Relaxed point defects in Cu2CdSnTe4 (I-42m)

Each is one defect in a periodic cell, named by the atoms that it adds and removes. Nearby atoms may have rearranged, and its site needn't be the most stable one. Unless it was free, the lattice is the bulk crystal's, which may come from another functional.

One Sn vacancy (Cd6Cu12Sn5Te24, charge -4), loosely relaxed in r2SCAN+rVV10:
47
Lattice="3.109 -9.327 -6.1489 3.109 9.327 -6.1489 9.327 -3.109 6.1489" pbc="T T T"
Cd 6.237 -0.025 -12.221
Cu 6.339 -3.035 -9.166
Cu 9.242 -0.088 -9.135
Cu 6.071 3.089 -9.147
Te 4.72 -4.647 -7.885
Te 7.59 -1.377 -7.713
Te 4.864 1.349 -7.742
Cd 9.231 -2.994 -6.296
Cd 3.272 3 -6.293
Sn 6.229 -6.258 -6.145
Cd 3.251 -2.975 -6.051
Sn 12.422 0.01 -6.118
Sn 6.239 6.166 -6.143
Cd 9.177 2.954 -6.017
Te 4.853 -1.365 -4.566
Te 7.542 1.33 -4.597
Te 7.742 -4.638 -4.422
Te 10.849 -1.534 -4.42
Te 4.674 4.66 -4.405
Te 4.658 -7.727 -4.334
Te 13.97 -4.658 -4.304
Cu 3.155 -0.094 -3.176
Cu 9.228 0.09 -3.178
Cu 6.316 3.04 -3.18
Cu 9.288 -6.187 -3.074
Cu 6.101 -3.046 -3.135
Cu 9.297 6.221 -3.076
Cu 12.468 -2.965 -3.01
Cu 12.425 3.111 -3.043
Te 10.887 -4.633 -1.75
Te 7.797 -1.596 -1.805
Te 4.646 1.564 -1.812
Te 10.882 -10.878 -1.722
Te 7.77 -7.797 -1.743
Te 4.662 -4.685 -1.747
Te 1.584 -1.56 -1.715
Te 10.855 1.516 -1.744
Te 7.771 4.618 -1.738
Cd 6.237 -0.01 -0.064
Sn 9.333 -3.105 0.003
Sn 9.399 3.141 -0.012
Te 10.888 -7.736 1.716
Te 7.756 -4.676 1.732
Te 4.646 -1.533 1.728
Te 10.899 -1.547 1.739
Te 7.785 1.592 1.722
Cu 9.354 0.024 3.091

One Sn vacancy (Cd6Cu12Sn5Te24, charge -2), relaxed in r2SCAN+rVV10:
47
Lattice="3.109 -9.327 -6.1489 3.109 9.327 -6.1489 9.327 -3.109 6.1489" pbc="T T T"
Cd 6.232 -0.019 -12.248
Cu 6.28 -3.053 -9.19
Cu 9.246 -0.062 -9.155
Cu 6.132 3.078 -9.161
Te 4.691 -4.654 -7.89
Te 7.57 -1.381 -7.8
Te 4.868 1.361 -7.802
Sn 6.245 -6.233 -6.178
Cd 9.209 -2.963 -6.24
Cd 3.274 2.979 -6.231
Sn 12.431 0.017 -6.122
Sn 6.235 6.191 -6.139
Cd 3.246 -2.991 -6.033
Cd 9.193 2.992 -6.038
Te 4.878 -1.336 -4.629
Te 7.583 1.349 -4.602
Te 4.687 -7.721 -4.388
Te 13.941 -4.671 -4.365
Te 7.731 -4.628 -4.417
Te 10.859 -1.521 -4.386
Te 4.694 4.661 -4.383
Cu 6.08 -3.03 -3.151
Cu 3.191 -0.116 -3.157
Cu 6.341 3.042 -3.166
Cu 9.283 -6.183 -3.073
Cu 9.234 0.094 -3.139
Cu 9.301 6.2 -3.078
Cu 12.457 -3.009 -2.982
Cu 12.434 3.096 -3.034
Te 7.781 -1.593 -1.794
Te 4.665 1.563 -1.814
Te 10.867 -10.88 -1.728
Te 7.767 -7.784 -1.734
Te 4.66 -4.654 -1.748
Te 10.871 -4.65 -1.728
Te 1.59 -1.561 -1.724
Te 10.877 1.513 -1.727
Te 7.743 4.649 -1.727
Sn 9.321 -3.104 0.01
Cd 6.218 -0.014 -0.048
Sn 9.346 3.11 -0.009
Te 10.901 -7.753 1.744
Te 7.77 -4.682 1.744
Te 7.768 1.573 1.742
Te 10.915 -1.575 1.753
Te 4.644 -1.541 1.758
Cu 9.349 0.002 3.092

One Sn vacancy (Cd6Cu12Sn5Te24, charge -3, atomic moments summing to 0.7 μB), relaxed in r2SCAN+rVV10:
47
Lattice="3.109 -9.327 -6.1489 3.109 9.327 -6.1489 9.327 -3.109 6.1489" pbc="T T T"
Cd 6.235 -0.022 -12.24
Cu 6.298 -3.048 -9.183
Cu 9.247 -0.065 -9.156
Cu 6.115 3.085 -9.159
Te 4.698 -4.65 -7.883
Te 7.583 -1.379 -7.777
Te 4.872 1.354 -7.787
Cd 9.213 -2.972 -6.251
Sn 6.244 -6.242 -6.169
Cd 3.279 2.98 -6.249
Sn 12.425 0.011 -6.119
Sn 6.236 6.181 -6.142
Cd 3.245 -2.984 -6.032
Cd 9.191 2.978 -6.027
Te 4.871 -1.348 -4.601
Te 7.569 1.342 -4.6
Te 4.676 -7.721 -4.373
Te 7.733 -4.632 -4.417
Te 10.854 -1.527 -4.393
Te 4.684 4.663 -4.391
Te 13.951 -4.668 -4.346
Cu 3.179 -0.108 -3.167
Cu 6.328 3.041 -3.175
Cu 9.286 -6.183 -3.075
Cu 6.088 -3.034 -3.142
Cu 9.229 0.096 -3.148
Cu 9.3 6.207 -3.077
Cu 12.46 -2.999 -2.992
Cu 12.431 3.101 -3.035
Te 7.787 -1.595 -1.798
Te 4.658 1.561 -1.814
Te 10.872 -10.877 -1.727
Te 7.769 -7.788 -1.739
Te 4.663 -4.666 -1.743
Te 10.877 -4.645 -1.733
Te 1.589 -1.56 -1.721
Te 10.873 1.512 -1.727
Te 7.746 4.64 -1.733
Cd 6.226 -0.013 -0.056
Sn 9.325 -3.102 0.007
Sn 9.364 3.122 -0.014
Te 10.891 -7.749 1.733
Te 7.766 -4.68 1.741
Te 10.906 -1.564 1.748
Te 4.646 -1.538 1.744
Te 7.773 1.581 1.732
Cu 9.35 0.014 3.09

One Sn vacancy (Cd6Cu12Sn5Te24, charge -1, atomic moments summing to 0.7 μB), relaxed in r2SCAN+rVV10:
47
Lattice="3.109 -9.327 -6.1489 3.109 9.327 -6.1489 9.327 -3.109 6.1489" pbc="T T T"
Cd 6.234 -0.02 -12.265
Cu 6.282 -3.055 -9.181
Cu 9.242 -0.071 -9.153
Cu 6.138 3.066 -9.152
Te 4.695 -4.66 -7.889
Te 7.575 -1.394 -7.777
Te 4.86 1.356 -7.785
Sn 6.245 -6.231 -6.168
Cd 9.232 -2.977 -6.236
Cd 3.259 3 -6.236
Sn 12.44 0.01 -6.125
Cd 3.236 -3.007 -6.048
Cd 9.204 2.986 -6.033
Te 4.861 -1.365 -4.593
Te 7.557 1.354 -4.598
Te 4.683 -7.736 -4.386
Te 13.953 -4.669 -4.368
Te 7.748 -4.636 -4.413
Te 10.864 -1.516 -4.38
Te 4.693 4.667 -4.39
Cu 3.164 -0.087 -3.183
Cu 9.236 0.104 -3.154
Cu 6.32 3.053 -3.158
Cu 9.284 -6.194 -3.068
Cu 6.112 -3.046 -3.146
Cu 9.299 6.206 -3.078
Cu 12.458 -3.014 -2.979
Cu 12.427 3.096 -3.044
Te 4.662 -4.653 -1.753
Te 1.598 -1.56 -1.752
Te 7.789 -1.575 -1.789
Te 4.659 1.559 -1.817
Te 10.869 -10.878 -1.734
Te 7.762 -7.792 -1.731
Te 10.874 -4.657 -1.731
Te 10.873 1.523 -1.74
Te 7.751 4.647 -1.736
Sn 3.129 -3.119 0.005
Sn 9.328 -3.106 0.002
Cd 6.22 -0.004 -0.041
Sn 9.343 3.11 -0.003
Te 7.769 -4.67 1.742
Te 10.901 -1.553 1.738
Te 7.771 1.575 1.744
Te 10.907 -7.762 1.757
Te 4.644 -1.537 1.76
Cu 9.342 0.01 3.098

One interstitial Te atom (Cd6Cu12Sn6Te25, charge -2), loosely relaxed in r2SCAN+rVV10:
49
Lattice="3.109 -9.327 -6.1489 3.109 9.327 -6.1489 9.327 -3.109 6.1489" pbc="T T T"
Cu 6.275 3.082 -9.19
Cu 9.374 -0.067 -9.116
Cu 6.291 -2.961 -9.021
Te 4.814 -4.809 -7.911
Te 7.975 -1.633 -7.656
Te 4.743 1.688 -7.671
Cd 3.245 -3.173 -6.274
Sn 12.527 -0.061 -6.107
Sn 6.317 -0.013 -6.132
Sn 6.236 6.181 -6.114
Sn 6.264 -6.259 -6.024
Cd 9.583 -3.329 -6.017
Cd 9.233 3.171 -5.929
Te 4.658 -1.511 -4.461
Te 12.543 -6.543 -4.399
Te 10.983 -1.57 -4.357
Te 4.559 4.808 -4.378
Te 4.737 -7.841 -4.317
Te 7.78 -4.666 -4.317
Te 7.673 1.557 -4.274
Te 14.317 -4.304 -4.173
Te 10.091 -8.2 -4.025
Cu 3.093 0.104 -3.199
Cu 6.185 -3.062 -3.105
Cu 9.405 0.036 -3.113
Cu 6.153 3.312 -3.074
Cu 12.568 -2.926 -2.914
Cu 9.023 -6.226 -2.767
Te 11.112 1.591 -1.956
Te 10.997 -4.779 -1.933
Te 1.713 -1.585 -1.827
Te 7.906 -1.649 -1.823
Te 4.599 1.656 -1.819
Te 7.916 4.714 -1.844
Te 10.986 -10.917 -1.68
Te 4.708 -4.658 -1.715
Te 7.603 -7.837 -1.423
Sn 8.513 2.081 -0.829
Cd 6.175 -0.077 -0.272
Sn 9.474 -3.233 -0.12
Cd 0.171 -0.073 -0.075
Cd 12.315 0.146 0.069
Te 11.036 -7.795 1.675
Te 7.864 -4.58 1.728
Te 4.68 -1.531 1.687
Te 10.752 -1.514 1.696
Cu 9.503 -6.148 2.885
Cu 6.312 -2.989 3.002
Cu 9.196 0.12 2.977

One interstitial Te atom (Cd6Cu12Sn6Te25, charge -1, atomic moments summing to 0.7 μB), relaxed in r2SCAN+rVV10:
49
Lattice="3.109 -9.327 -6.1489 3.109 9.327 -6.1489 9.327 -3.109 6.1489" pbc="T T T"
Cu 6.315 -3.006 -9.072
Cu 9.347 -0.05 -9.141
Te 4.803 -4.736 -7.851
Te 7.951 -1.633 -7.699
Te 4.767 1.654 -7.704
Cd 3.196 -3.124 -6.213
Cd 9.571 -3.326 -6.058
Sn 6.323 -0.022 -6.131
Sn 12.488 -0.029 -6.101
Sn 6.211 6.201 -6.146
Sn 6.272 -6.262 -6.043
Cd 9.199 3.201 -5.926
Te 12.48 -6.537 -4.39
Te 11.011 -1.617 -4.363
Te 4.697 -1.524 -4.441
Te 4.598 4.773 -4.407
Te 4.722 -7.812 -4.343
Te 7.825 -4.711 -4.33
Te 7.688 1.541 -4.274
Te 14.318 -4.364 -4.235
Te 10.144 -8.219 -3.936
Cu 3.118 0.069 -3.18
Cu 6.222 -3.11 -3.118
Cu 9.43 -0.001 -3.128
Cu 6.171 3.288 -3.065
Cu 3.168 -6.235 -3.049
Cu 12.606 -2.993 -2.924
Cu 9.055 -6.226 -2.717
Te 11.102 1.576 -1.952
Te 7.935 4.7 -1.851
Te 10.944 -4.695 -1.824
Te 1.677 -1.568 -1.835
Te 7.885 -1.637 -1.835
Te 4.603 1.656 -1.815
Te 10.942 -10.882 -1.711
Te 4.689 -4.643 -1.722
Te 7.559 -7.822 -1.425
Sn 8.519 2.066 -0.861
Cd 6.199 -0.042 -0.236
Sn 9.414 -3.154 -0.068
Cd 0.157 -0.021 -0.095
Cd 12.358 0.11 0.03
Te 11.014 -7.801 1.691
Te 7.859 -4.582 1.737
Te 4.645 -1.533 1.67
Te 10.807 -1.513 1.709
Cu 9.489 -6.153 2.894
Cu 6.293 -2.987 2.975
Cu 9.283 0.131 3.023

One interstitial Cd atom (Cd7Cu12Sn6Te24, charge +2), relaxed in r2SCAN+rVV10:
49
Lattice="3.109 -9.327 -6.1489 3.109 9.327 -6.1489 9.327 -3.109 6.1489" pbc="T T T"
Cu 6.185 -3.077 -9.214
Cu 9.287 0.009 -9.225
Cu 6.209 3.1 -9.211
Te 4.681 -4.733 -7.982
Te 7.748 -1.539 -7.894
Te 4.71 1.51 -7.889
Cd 3.128 -9.253 -6.165
Sn 6.199 -6.234 -6.178
Cd 3.153 -3.201 -6.194
Cd 9.354 -3.036 -6.141
Sn 6.248 -0.018 -6.122
Cd 9.316 3.027 -6.116
Cd 3.282 3.11 -6.13
Te 7.769 -4.671 -4.482
Te 4.682 -7.732 -4.396
Te 14.024 -4.582 -4.361
Te 4.646 -1.564 -4.437
Te 10.886 -1.49 -4.356
Te 4.685 4.747 -4.376
Te 7.763 1.505 -4.333
Cu 6.097 -3.242 -3.209
Cu 12.42 -3.07 -3.072
Cu 6.237 3.152 -3.131
Cu 9.175 -6.15 -2.984
Cu 3.216 -0.076 -2.947
Cu 9.307 -0.003 -2.912
Te 10.873 -10.84 -1.784
Te 10.927 -4.726 -1.808
Te 7.728 -1.749 -1.75
Te 4.674 1.627 -1.791
Te 7.752 4.707 -1.788
Te 7.764 -7.829 -1.735
Te 4.653 -4.707 -1.712
Te 1.573 -1.561 -1.707
Te 10.938 1.681 -1.723
Sn 9.346 -9.33 0.007
Sn 9.336 -3.362 -0.007
Sn 3.147 -3.113 -0.007
Cd 6.078 -0.023 -0.038
Cd 9.312 -0.016 -0.026
Sn 9.351 3.336 -0.005
Te 10.902 -7.795 1.748
Te 10.917 -1.694 1.727
Te 7.722 1.686 1.695
Te 7.71 -4.684 1.793
Te 4.626 -1.548 1.769
Cu 9.303 -0.002 2.913
Cu 9.447 -6.12 2.952
Cu 6.195 -3.065 3.074

One interstitial Cd atom (Cd7Cu12Sn6Te24, charge +1, atomic moments summing to 0.7 μB), loosely relaxed in r2SCAN+rVV10:
49
Lattice="3.109 -9.327 -6.1489 3.109 9.327 -6.1489 9.327 -3.109 6.1489" pbc="T T T"
Cu 6.209 -3.067 -9.211
Cu 9.295 0.01 -9.224
Cu 6.209 3.084 -9.223
Te 4.694 -4.689 -7.949
Te 7.756 -1.526 -7.875
Te 4.696 1.527 -7.882
Sn 6.198 -6.227 -6.185
Cd 9.328 -3.041 -6.091
Sn 6.237 0.004 -6.119
Cd 3.259 3.108 -6.091
Cd 9.334 3.06 -6.113
Te 7.739 -4.677 -4.453
Te 4.611 -1.545 -4.468
Te 4.682 -7.744 -4.41
Te 14.064 -4.572 -4.383
Te 4.7 4.756 -4.377
Te 10.888 -1.483 -4.344
Te 7.755 1.541 -4.349
Cu 6.04 -3.23 -3.241
Cu 12.451 -3.066 -3.101
Cu 6.23 3.164 -3.102
Cu 9.181 -6.176 -3.015
Cu 9.292 6.257 -3.044
Cu 3.218 -0.072 -2.943
Cu 9.292 0.014 -2.935
Te 10.979 -4.784 -1.906
Te 10.883 -10.832 -1.797
Te 7.664 -1.697 -1.836
Te 4.675 1.623 -1.774
Te 7.765 -7.824 -1.732
Te 4.643 -4.711 -1.723
Te 1.586 -1.584 -1.722
Te 10.922 1.656 -1.703
Te 7.723 4.727 -1.737
Cd 12.438 -6.279 -0.063
Cd 6.114 -0.034 -0.07
Cd 0.033 0.065 -0.052
Sn 9.348 -9.343 0.004
Sn 9.335 -3.403 -0.026
Sn 3.166 -3.103 0.002
Cd 9.304 -0.11 -0.028
Sn 9.356 3.327 0.005
Te 10.907 -7.803 1.742
Te 7.744 1.661 1.689
Te 10.962 -1.639 1.777
Te 4.651 -1.534 1.769
Te 7.672 -4.742 1.872
Cu 9.344 0.027 2.949
Cu 9.435 -6.167 2.978

One interstitial Sn atom (Cd6Cu12Sn7Te24, charge +2), relaxed in r2SCAN+rVV10:
49
Lattice="3.109 -9.327 -6.1489 3.109 9.327 -6.1489 9.327 -3.109 6.1489" pbc="T T T"
Cu 6.173 -3.132 -9.222
Cu 6.166 3.145 -9.209
Cu 9.21 0.074 -9.085
Te 4.665 -4.712 -7.896
Te 7.707 -1.585 -7.878
Te 4.685 1.538 -7.889
Cd 3.142 3.134 -6.178
Cd 9.276 3.098 -6.154
Sn 6.227 6.179 -6.164
Sn 6.211 -6.211 -6.133
Cd 3.141 -3.146 -6.135
Cd 9.328 -3.097 -6.146
Sn 6.216 -0.005 -6.15
Sn 12.356 0.092 -6.028
Cd 3.277 9.236 -6.017
Te 14.001 -4.671 -4.385
Te 7.739 -4.637 -4.406
Te 10.861 -1.55 -4.358
Te 4.674 -1.541 -4.416
Te 7.751 1.531 -4.4
Te 4.653 4.713 -4.417
Te 4.668 -7.692 -4.345
Cu 6.217 3.144 -3.17
Cu 9.248 -6.183 -3.082
Cu 6.199 -3.086 -3.067
Cu 12.476 -3.079 -3.098
Cu 3.102 -0.043 -3.109
Cu 9.285 -0.004 -3.074
Cu 12.443 3.122 -2.976
Cu 9.236 6.259 -2.984
Te 10.974 -4.749 -1.866
Te 4.546 1.673 -1.894
Te 4.65 -4.652 -1.761
Te 7.807 -1.609 -1.763
Te 10.856 1.546 -1.761
Te 7.74 4.623 -1.755
Te 7.783 -7.773 -1.734
Te 1.605 -1.566 -1.726
Te 10.852 -10.903 -1.468
Cd 6.039 0.193 -0.183
Sn 9.473 -3.262 -0.122
Sn 9.399 3.156 -0.044
Sn 7.645 -1.505 1.639
Te 10.918 -1.607 1.709
Te 7.748 1.669 1.696
Te 10.861 -7.724 1.79
Te 7.806 -4.7 1.758
Te 4.495 -1.452 1.764
Cu 9.278 -0.022 3.13

One interstitial Sn atom (Cd6Cu12Sn7Te24, charge +1, atomic moments summing to 0.7 μB), loosely relaxed in r2SCAN+rVV10:
49
Lattice="3.109 -9.327 -6.1489 3.109 9.327 -6.1489 9.327 -3.109 6.1489" pbc="T T T"
Cu 6.176 -3.133 -9.227
Cu 6.163 3.148 -9.213
Cu 9.214 0.069 -9.092
Te 4.654 -4.69 -7.881
Te 7.708 -1.583 -7.874
Te 4.68 1.539 -7.897
Cd 3.141 3.127 -6.162
Cd 9.277 3.121 -6.155
Sn 6.212 -6.198 -6.143
Cd 3.108 -3.133 -6.139
Cd 9.315 -3.101 -6.124
Sn 6.201 -0.005 -6.144
Sn 12.357 0.089 -6.028
Cd 3.277 9.251 -6.045
Te 4.669 -7.691 -4.351
Te 14.026 -4.668 -4.413
Te 7.728 -4.642 -4.388
Te 4.641 -1.538 -4.43
Te 10.857 -1.541 -4.352
Te 7.74 1.556 -4.422
Te 4.659 4.716 -4.42
Cu 6.217 3.155 -3.155
Cu 9.251 -6.203 -3.088
Cu 6.174 -3.075 -3.083
Cu 12.495 -3.079 -3.133
Cu 3.118 -0.031 -3.08
Cu 9.281 0.027 -3.101
Cu 9.232 6.273 -2.987
Cu 12.426 3.104 -2.93
Te 11.035 -4.801 -1.938
Te 4.575 1.671 -1.86
Te 4.64 -4.64 -1.767
Te 7.76 -1.549 -1.82
Te 7.776 -7.772 -1.727
Te 1.611 -1.571 -1.73
Te 10.842 1.524 -1.727
Te 7.73 4.642 -1.731
Te 10.848 -10.885 -1.484
Cd 6.082 0.158 -0.196
Sn 9.477 -3.312 -0.138
Sn 3.131 -3.131 -0.001
Sn 9.386 3.151 -0.035
Sn 7.719 -1.569 1.598
Te 7.747 1.637 1.693
Te 10.843 -7.718 1.805
Te 10.968 -1.56 1.752
Te 4.524 -1.439 1.767
Te 7.716 -4.775 1.855
Cu 9.296 -0.022 3.128

Te in place of one Cu atom (Cd6Cu11Sn6Te25, charge +1), loosely relaxed in r2SCAN+rVV10:
48
Lattice="3.109 -9.327 -6.1489 3.109 9.327 -6.1489 9.327 -3.109 6.1489" pbc="T T T"
Cu 6.216 -3.096 -9.268
Te 5.535 3.466 -8.569
Te 7.771 -1.528 -7.977
Te 4.791 -4.761 -7.947
Te 4.177 1.074 -7.522
Sn 6.356 -6.324 -6.223
Cd 3.328 -3.153 -6.225
Cd 9.346 -3.1 -6.227
Sn 12.421 -0.096 -6.202
Sn 6.304 -0.089 -6.123
Cd 9.462 2.996 -6.112
Te 4.717 -7.64 -4.467
Te 7.841 -4.711 -4.482
Te 14.02 -4.672 -4.467
Te 4.727 -1.587 -4.374
Te 10.86 -1.551 -4.408
Te 7.798 1.537 -4.422
Te 4.736 4.699 -4.383
Cu 6.166 -9.268 -3.179
Cu 12.273 -3.306 -3.227
Cu 6.391 -3.079 -3.182
Cu 9.29 -6.289 -3.114
Cu 3.13 -0.026 -3.1
Cu 9.344 0.023 -3.067
Cu 6.281 3.116 -3.11
Cu 12.258 3.301 -3.021
Te 7.785 -7.864 -1.79
Te 1.612 -1.597 -1.776
Te 4.77 1.498 -1.838
Te 7.822 4.655 -1.781
Te 10.918 -10.9 -1.737
Te 10.842 -4.819 -1.73
Te 4.911 -4.515 -1.655
Te 7.889 -1.609 -1.74
Te 10.863 1.593 -1.739
Sn 9.418 -3.152 0.006
Sn 3.156 -3.078 0.017
Cd 0.138 0.012 0.008
Cd 6.287 -0.043 -0.023
Sn 9.323 3.122 -0.01
Cd 12.329 0.111 0.152
Te 10.578 -7.454 1.529
Te 7.694 -4.527 1.715
Te 4.649 -1.493 1.741
Te 7.805 1.555 1.732
Te 10.83 -1.591 1.839
Cu 6.164 -3.008 3.087
Cu 9.304 0.018 3.103

Te in place of one Cd atom (Cd5Cu12Sn6Te25, charge +2), relaxed in r2SCAN+rVV10:
48
Lattice="3.109 -9.327 -6.1489 3.109 9.327 -6.1489 9.327 -3.109 6.1489" pbc="T T T"
Cu 6.239 -3.134 -9.177
Cu 9.329 0.004 -9.179
Cu 6.168 3.135 -9.2
Te 4.663 -4.7 -7.894
Te 7.766 -1.551 -7.868
Te 4.68 1.519 -7.884
Sn 6.25 -6.223 -6.177
Cd 3.133 -3.09 -6.153
Cd 3.124 3.106 -6.161
Cd 9.344 -3.135 -6.139
Sn 6.238 0.005 -6.135
Sn 12.407 -0.021 -6.136
Cd 9.328 3.094 -6.133
Sn 6.245 6.164 -6.121
Te 7.733 -4.674 -4.387
Te 4.706 -1.556 -4.403
Te 10.858 -1.535 -4.38
Te 7.746 1.567 -4.386
Te 4.661 4.67 -4.39
Te 4.692 -7.708 -4.288
Te 13.884 -4.75 -4.207
Cu 9.287 -6.196 -3.083
Cu 3.131 0.011 -3.144
Cu 9.297 0.029 -3.079
Cu 6.203 3.122 -3.058
Cu 6.241 -3.096 -3.039
Cu 12.365 -3.075 -3.015
Te 10.799 -10.767 -1.911
Te 1.69 -1.686 -1.905
Te 4.665 -4.66 -1.766
Te 4.651 1.542 -1.757
Te 10.883 1.559 -1.759
Te 7.796 4.645 -1.752
Te 7.796 -7.786 -1.749
Te 10.843 -4.672 -1.733
Te 7.809 -1.568 -1.744
Sn 9.333 -3.105 -0.004
Cd 6.248 -0.006 -0.013
Sn 9.343 3.091 -0.03
Te 12.43 6.151 0
Te 10.874 -7.792 1.706
Te 7.782 -4.63 1.741
Te 10.88 -1.562 1.726
Te 4.63 -1.53 1.736
Te 7.768 1.609 1.746
Cu 9.317 -6.242 3.015
Cu 6.168 -3.093 3.033
Cu 9.348 0.034 2.992

Te in place of one Cd atom (Cd5Cu12Sn6Te25, charge +1, atomic moments summing to 0.7 μB), relaxed in r2SCAN+rVV10:
48
Lattice="3.109 -9.327 -6.1489 3.109 9.327 -6.1489 9.327 -3.109 6.1489" pbc="T T T"
Cu 6.269 -3.147 -9.179
Te 4.707 -4.681 -7.856
Te 7.786 -1.542 -7.887
Te 4.715 1.533 -7.896
Cd 3.144 3.095 -6.156
Sn 6.242 -6.239 -6.12
Cd 3.149 -3.081 -6.14
Cd 9.359 -3.108 -6.142
Sn 6.262 0.005 -6.142
Cd 9.328 3.118 -6.123
Sn 6.261 6.171 -6.144
Te 4.654 -7.77 -4.414
Te 7.762 -4.643 -4.397
Te 4.718 -1.526 -4.392
Te 10.883 -1.512 -4.383
Te 7.767 1.564 -4.375
Te 4.693 4.668 -4.395
Te 13.84 -4.789 -4.165
Cu 6.188 -9.285 -3.09
Cu 3.13 -6.223 -3.113
Cu 9.289 -6.188 -3.074
Cu 9.325 0.037 -3.054
Cu 3.17 0.051 -3.109
Cu 6.245 -3.093 -3.039
Cu 12.359 -3.053 -2.982
Cu 6.249 3.14 -3.041
Te 10.75 -10.711 -1.903
Te 1.741 -1.693 -1.911
Te 7.752 -7.764 -1.763
Te 4.672 -4.67 -1.773
Te 10.838 -4.661 -1.708
Te 7.816 -1.563 -1.735
Te 4.678 1.586 -1.734
Te 10.898 1.577 -1.731
Te 7.831 4.658 -1.722
Te 12.023 5.812 -0.294
Sn 9.287 -9.278 0.008
Sn 9.333 -3.096 0.026
Cd 6.224 -0.023 -0.013
Sn 9.317 3.062 0.026
Te 10.892 -7.791 1.721
Te 4.611 -1.544 1.73
Te 7.788 -4.632 1.768
Te 10.886 -1.541 1.76
Te 7.738 1.568 1.764
Cu 9.339 -6.25 3.023
Cu 6.162 -3.089 3.019
Cu 9.372 0.075 3.053

Cu in place of one Te atom (Cd6Cu13Sn6Te23, charge +1), relaxed in r2SCAN+rVV10:
48
Lattice="3.109 -9.327 -6.1489 3.109 9.327 -6.1489 9.327 -3.109 6.1489" pbc="T T T"
Cu 6.173 -3.139 -9.216
Cu 9.385 -0.064 -9.142
Cu 6.092 3.185 -9.149
Te 7.704 -1.492 -7.954
Te 4.692 1.484 -7.961
Te 4.734 -4.789 -7.855
Cd 3.181 -3.108 -6.245
Cd 9.298 -3.138 -6.217
Sn 6.226 6.175 -6.151
Sn 6.224 0.022 -6.121
Cd 9.325 3.1 -6.136
Cd 3.327 -9.136 -5.957
Sn 5.947 -6.513 -5.927
Te 7.669 -4.725 -4.514
Te 14.051 -4.642 -4.416
Te 10.87 -1.556 -4.448
Te 4.654 -1.525 -4.416
Te 7.74 1.568 -4.366
Te 4.661 4.661 -4.395
Cu 4.655 -7.753 -4.03
Cu 9.303 -6.161 -3.2
Cu 6.232 -3.12 -3.152
Cu 12.412 -3.148 -3.137
Cu 3.094 0.007 -3.07
Cu 9.316 -0.012 -3.107
Cu 6.159 3.099 -3.022
Te 7.783 -7.727 -1.822
Te 4.682 -4.681 -1.816
Te 10.862 -4.67 -1.796
Te 7.787 -1.599 -1.785
Te 10.89 1.557 -1.791
Te 7.808 4.643 -1.779
Te 10.938 -10.882 -1.697
Te 1.575 -1.526 -1.674
Te 4.563 1.58 -1.67
Cd 6.268 0.035 -0.07
Sn 9.306 -9.339 -0.046
Sn 9.357 -3.108 -0.031
Cd 12.449 -0.013 -0.031
Sn 9.392 3.13 -0.034
Te 10.89 -7.763 1.669
Te 7.804 -4.632 1.735
Te 10.872 -1.554 1.738
Te 4.664 -1.532 1.708
Te 7.817 1.603 1.706
Cu 9.371 -6.182 3.093
Cu 6.232 -3.07 3.081
Cu 9.307 0.03 3.071

Cu in place of one Te atom (Cd6Cu13Sn6Te23, charge -1), loosely relaxed in r2SCAN+rVV10:
48
Lattice="3.109 -9.327 -6.1489 3.109 9.327 -6.1489 9.327 -3.109 6.1489" pbc="T T T"
Cu 6.108 -3.107 -9.233
Cu 5.852 3.104 -9.237
Te 7.707 -1.515 -7.961
Te 4.546 1.461 -7.876
Te 4.743 -4.788 -7.845
Cd 9.481 -3.014 -6.329
Cd 3.166 -3.136 -6.214
Cd 9.302 3.055 -6.198
Sn 6.187 -0.021 -6.14
Sn 6.118 -6.333 -5.866
Cd 3.833 -8.976 -5.311
Te 7.956 -4.561 -4.632
Te 14.018 -4.614 -4.456
Te 10.903 -1.46 -4.481
Te 4.629 -1.556 -4.372
Te 7.701 1.56 -4.391
Te 4.64 4.696 -4.385
Cu 4.981 -7.212 -3.72
Cu 6.015 -9.414 -3.385
Cu 6.312 -3.156 -3.265
Cu 9.261 -6.227 -3.197
Cu 12.347 -3.164 -3.172
Cu 9.283 -0.004 -3.091
Cu 3.045 -0.043 -2.995
Cu 6.146 3.123 -3.033
Te 4.841 -5.034 -2.235
Te 7.592 -7.802 -2.01
Te 10.833 -4.722 -1.8
Te 7.761 -1.624 -1.775
Te 10.858 1.558 -1.757
Te 7.881 4.619 -1.817
Te 4.57 1.588 -1.659
Te 11.074 -11.014 -1.483
Te 1.433 -1.436 -1.538
Sn 9.304 -9.31 -0.199
Sn 3.143 -3.296 -0.223
Sn 9.349 -3.139 -0.038
Cd 6.197 -0.031 -0.021
Sn 9.351 3.097 0.032
Cd 12.387 0.017 0.062
Te 10.77 -7.695 1.655
Te 7.733 -4.634 1.681
Te 4.614 -1.643 1.696
Te 10.85 -1.6 1.755
Te 7.79 1.5 1.763
Cu 9.304 -6.108 3.143
Cu 6.315 -2.994 3.133
Cu 9.29 -0.066 3.173
